Relaxed surfaces of Ti3CN2 (Immm)

Miller indices refer to the conventional cell with roughly a = 3.0 Å, b = 4.3 Å, c = 9.1 Å. A slab's termination, or an adsorbate's site, needn't be the most stable one. Unless it was free, the lattice is the bulk crystal's, which may come from another functional.

A (010) slab (5 C, 10 N and 15 Ti atoms), relaxed in r2SCAN:
30
Lattice="3.0141 0 0 0 9.0577 0 0 0 23.2121" pbc="T T F"
N 1.507 1.483 7.334
C 1.507 4.529 7.294
N 1.507 7.575 7.334
Ti 0 0 7.451
Ti 0 3.028 7.455
Ti 0 6.03 7.455
C 0 0 9.465
Ti 1.507 1.492 9.499
N 0 3.026 9.46
Ti 1.507 4.529 9.489
N 0 6.031 9.46
Ti 1.507 7.566 9.499
Ti 0 0 11.606
N 1.507 1.504 11.606
Ti 0 3.042 11.606
C 1.507 4.529 11.606
Ti 0 6.016 11.606
N 1.507 7.554 11.606
C 0 0 13.747
Ti 1.507 1.492 13.713
Ti 1.507 4.529 13.723
Ti 1.507 7.566 13.713
N 0 3.026 13.752
N 0 6.031 13.752
Ti 0 0 15.761
Ti 0 3.028 15.757
Ti 0 6.03 15.757
N 1.507 1.483 15.878
C 1.507 4.529 15.919
N 1.507 7.575 15.878

A (103) slab (5 C, 10 N and 15 Ti atoms), relaxed in r2SCAN:
30
Lattice="4.256 0 0 -2.128 6.3994 0 0 0 23.2663" pbc="T T F"
C 0 2.154 7.303
N 2.128 0.006 7.36
N 2.128 4.271 7.365
Ti 0 0.014 7.461
Ti 2.128 2.148 7.471
Ti 0 4.262 7.489
C 0 0.012 9.486
Ti 2.128 0.017 9.512
Ti 0 2.121 9.504
N 2.128 2.143 9.48
N 0 4.272 9.487
Ti 2.128 4.295 9.531
Ti 0 0.005 11.611
N 2.128 0.011 11.636
N 0 2.151 11.631
Ti 0 4.281 11.633
C 2.128 4.281 11.633
Ti 2.128 2.157 11.656
Ti 2.128 4.266 13.736
N 0 0.019 13.787
Ti 2.128 0.041 13.762
Ti 0 2.145 13.754
C 2.128 2.15 13.78
N 0 4.289 13.779
Ti 0 0.014 15.796
Ti 2.128 2.148 15.806
Ti 0 4.299 15.777
N 0 2.156 15.906
N 2.128 4.29 15.902
C 2.128 0.008 15.963

A (105) slab (7 C, 14 N and 21 Ti atoms), relaxed in r2SCAN:
42
Lattice="4.256 0 0 -2.128 8.7916 0 0 0 25.0401" pbc="T T F"
N -0.001 5.368 7.314
Ti 2.128 5.425 7.398
C 2.128 7.328 7.835
Ti 0 7.305 8.014
N 2.128 0.544 8.402
Ti 0 0.505 8.553
N 0 2.545 8.905
Ti 2.128 2.496 8.994
Ti 0 4.566 9.202
C 2.128 4.651 9.295
N 0 6.738 9.91
Ti 2.128 6.684 9.954
N 0 0.016 10.462
Ti 2.128 0.02 10.537
C 2.128 2.09 10.969
Ti 0 2.136 11.051
Ti 2.128 4.175 11.382
N 0 4.143 11.453
Ti 0 6.184 11.995
N 2.128 6.207 11.991
C 0 8.291 12.52
Ti 2.128 8.291 12.52
N 0 1.582 13.049
Ti 2.128 1.605 13.045
N 2.128 3.647 13.587
Ti 0 3.615 13.658
Ti 2.128 5.654 13.989
C 0 5.7 14.071
Ti 0 7.77 14.503
N 2.128 7.773 14.578
Ti 0 1.106 15.087
N 2.128 1.052 15.131
C 0 3.139 15.745
Ti 2.128 3.224 15.838
Ti 0 5.294 16.046
N 2.128 5.245 16.135
Ti 2.128 7.285 16.487
N 0 7.245 16.638
Ti 2.128 0.485 17.026
C 0 0.461 17.205
Ti 0 2.365 17.642
N 2.129 2.421 17.727
